Relaxed structures from a DFT study of one In atom on free-standing graphene with a six-atom hole (one ring) whose 6 rim atoms are replaced by N

They can include metastable forms and reference structures, such as a clean host or a free molecule. Learned potentials proposed many of the starting structures, and made any amorphous part.

A slab (C60InN6), relaxed in r2SCAN+rVV10:
67
Lattice="14.7285 0 0 -7.3642 12.7552 0 0 0 14" pbc="T T F"
C 3.635 0.716 0.027
C 6.147 0.685 0.041
C 8.623 0.686 0.035
C 11.133 0.715 0.014
N 2.469 1.397 0.016
C 4.902 1.39 0.045
C 7.382 1.393 0.045
C 9.862 1.389 0.031
N 12.294 1.397 0.002
C 2.468 2.748 0.027
C 12.303 2.744 0.009
N 0.023 2.809 0.004
C 9.853 2.805 0.034
C -1.149 3.479 0.006
C 1.193 3.484 0.016
C 3.681 3.506 0.045
C 8.613 3.521 0.045
C 11.084 3.507 0.022
C -1.2 4.913 0.007
C 1.244 4.914 0.019
C 3.696 4.933 0.043
C 8.612 4.941 0.042
C 11.073 4.931 0.018
C -2.432 5.638 0.007
C 0.021 5.633 0.008
C 2.472 5.64 0.029
C 4.923 5.652 0.048
C 7.382 5.654 0.047
C 9.841 5.652 0.026
C -2.437 7.062 0.003
C 0.022 7.059 0.004
C 2.481 7.062 0.021
C 4.932 7.074 0.039
C 7.383 7.08 0.038
C 9.836 7.075 0.02
C -3.67 7.783 0.008
C -1.209 7.773 0.001
C 1.248 7.774 0.01
C 3.708 7.781 0.027
C 6.161 7.8 0.035
C 8.603 7.801 0.026
C -3.681 9.207 0.009
C -1.21 9.192 0.005
C 1.253 9.192 0.01
C 3.723 9.208 0.019
C 6.213 9.231 0.017
C 8.552 9.234 0.012
C -2.449 9.908 0.009
C 0.02 9.901 0.01
C 2.488 9.907 0.015
N 7.381 9.904 0.003
C -4.9 9.971 0.008
C 4.935 9.968 0.013
N -4.89 11.318 0.008
C -2.457 11.325 0.019
C 0.022 11.321 0.02
C 2.502 11.324 0.018
N 4.934 11.317 0.002
C -3.727 11.999 0.018
C -1.219 12.027 0.027
C 1.257 12.028 0.024
C 3.769 11.996 0.011
C 4.916 2.807 0.052
C 7.384 2.812 0.052
C 6.15 3.521 0.057
C 6.156 4.94 0.054
In 0.059 0.047 0.8

A slab (C60InN6), relaxed in r2SCAN+rVV10:
67
Lattice="14.7285 0 0 -7.3642 12.7552 0 0 0 14" pbc="T T F"
C 3.614 0.738 6.611
C 6.126 0.707 6.613
C 8.601 0.707 6.613
C 11.111 0.736 6.61
N 2.448 1.418 6.605
C 4.881 1.411 6.611
C 7.361 1.414 6.606
C 9.84 1.41 6.609
N 12.273 1.417 6.607
N 0.001 2.83 6.611
C 2.447 2.767 6.616
C 4.895 2.828 6.608
C 7.363 2.833 6.6
C 9.832 2.826 6.606
C 12.282 2.764 6.614
C -1.17 3.5 6.623
C 1.171 3.504 6.625
C 3.66 3.527 6.618
C 6.129 3.542 6.602
C 8.592 3.542 6.601
C 11.063 3.528 6.614
C -1.221 4.934 6.642
C 1.222 4.934 6.644
C 3.675 4.953 6.627
C 6.135 4.961 6.606
C 8.591 4.962 6.604
C 11.052 4.952 6.622
C -2.453 5.66 6.638
C 2.45 5.66 6.643
C 4.902 5.673 6.619
C 7.36 5.675 6.605
C 9.82 5.673 6.615
C -2.458 7.083 6.646
C 4.911 7.095 6.627
C 7.362 7.101 6.613
C 9.815 7.096 6.622
C -3.691 7.804 6.636
C 3.687 7.802 6.642
C 6.139 7.821 6.62
C 8.582 7.822 6.617
C -3.701 9.228 6.636
C 3.702 9.229 6.641
C 6.191 9.251 6.616
C 8.531 9.255 6.615
C -2.47 9.929 6.642
C 2.467 9.928 6.646
N 7.36 9.925 6.607
C -4.92 9.991 6.62
C 4.914 9.988 6.622
N -4.912 11.338 6.609
C -2.479 11.346 6.632
C 0.001 11.342 6.637
C 2.481 11.345 6.634
N 4.914 11.338 6.608
C -3.749 12.02 6.617
C -1.24 12.049 6.628
C 1.236 12.049 6.629
C 3.748 12.018 6.618
C 0 5.654 6.651
C 0.001 7.081 6.66
C 2.459 7.083 6.65
C -1.23 7.794 6.657
C 1.227 7.795 6.659
C -1.231 9.213 6.653
C 1.232 9.213 6.656
C -0.001 9.923 6.652
In 14.725 0 7.4

A slab (C60InN6), relaxed in r2SCAN+rVV10:
67
Lattice="14.7285 0 0 -7.3642 12.7552 0 0 0 14" pbc="T T F"
In 7.343 12.716 6.599
C 3.614 0.739 7.394
C 6.126 0.707 7.386
C 8.602 0.708 7.382
C 11.111 0.737 7.386
N 2.449 1.419 7.401
C 4.881 1.412 7.388
C 7.361 1.415 7.385
C 9.84 1.41 7.382
N 12.273 1.418 7.392
N 0.002 2.832 7.395
C 2.448 2.767 7.39
C 4.895 2.829 7.386
C 7.363 2.834 7.385
C 9.832 2.827 7.382
C 12.282 2.765 7.386
C -1.169 3.501 7.384
C 1.17 3.505 7.386
C 3.66 3.528 7.383
C 6.13 3.543 7.385
C 8.592 3.543 7.383
C 11.063 3.528 7.38
C -1.221 4.935 7.375
C 1.222 4.935 7.375
C 3.675 4.954 7.38
C 6.135 4.961 7.381
C 8.592 4.962 7.38
C 11.052 4.952 7.378
C -2.453 5.66 7.375
C 0 5.655 7.373
C 2.451 5.661 7.377
C 4.902 5.673 7.38
C 7.361 5.676 7.379
C 9.82 5.674 7.378
C -2.458 7.084 7.375
C 0.001 7.081 7.372
C 2.46 7.083 7.375
C 4.911 7.096 7.377
C 7.362 7.102 7.377
C 9.815 7.097 7.377
C -3.69 7.805 7.377
C -1.23 7.795 7.374
C 1.227 7.796 7.372
C 3.687 7.803 7.375
C 6.139 7.822 7.376
C 8.583 7.823 7.377
C -3.701 9.229 7.38
C -1.23 9.214 7.377
C 1.233 9.214 7.373
C 3.702 9.229 7.373
C 6.19 9.252 7.382
C 8.532 9.257 7.384
C -2.47 9.93 7.381
C -0.001 9.923 7.376
C 2.467 9.928 7.373
N 7.36 9.926 7.391
C -4.92 9.992 7.387
C 4.915 9.988 7.381
N -4.911 11.339 7.397
C -2.479 11.347 7.384
C 0.001 11.343 7.38
C 2.481 11.345 7.376
N 4.914 11.339 7.39
C -3.75 12.021 7.392
C -1.24 12.049 7.383
C 3.748 12.019 7.383
C 1.236 12.05 7.379
